Relaxed structures from a DFT study of a free-standing 0.64 nm thick (0001) film of Ru (P63/mmc); 3 atomic layers, with 7.9 Cl atoms/nm² adsorbed in an ordered layer on the top face

They can include metastable forms, forms that only their symmetry keeps from distorting, and reference structures, such as a clean host or a free molecule. Many lattices were held, and may come from another functional.

A film (1 Cl and 6 Ru atoms), relaxed in PBEsol:
7
Lattice="4.063 2.3458 0 -1.3543 2.3458 0 0 0 19.3" pbc="T T F"
Ru 1.532 0.888 7.645
Ru 2.895 3.239 7.633
Ru 0.179 1.671 9.68
Ru 2.892 1.674 9.696
Ru 1.512 0.877 11.716
Ru 2.894 3.239 11.734
Cl 0.32 0.189 13.653

A film (1 Cl and 6 Ru atoms), relaxed in r2SCAN:
7
Lattice="4.063 2.3458 0 -1.3543 2.3458 0 0 0 19.3" pbc="T T F"
Ru 1.528 0.886 7.619
Ru 2.898 3.241 7.605
Ru 0.178 1.671 9.672
Ru 2.889 1.672 9.69
Ru 1.511 0.877 11.725
Ru 2.887 3.235 11.74
Cl 0.332 0.196 13.707

A film (1 Cl and 6 Ru atoms), relaxed in PBEsol:
7
Lattice="4.063 2.3458 0 -1.3543 2.3458 0 0 0 19.3" pbc="T T F"
Ru 1.358 0.789 7.558
Ru 2.734 3.147 7.564
Ru 0.008 1.574 9.605
Ru 2.735 1.584 9.597
Ru 1.382 0.803 11.632
Ru 2.73 3.145 11.667
Cl 2.627 1.521 13.562

A film (1 Cl and 6 Ru atoms), relaxed in r2SCAN:
7
Lattice="4.063 2.3458 0 -1.3543 2.3458 0 0 0 19.3" pbc="T T F"
Ru 1.359 0.79 7.53
Ru 2.732 3.146 7.536
Ru 0.006 1.572 9.598
Ru 2.737 1.585 9.591
Ru 1.385 0.805 11.64
Ru 2.729 3.144 11.67
Cl 2.626 1.521 13.619
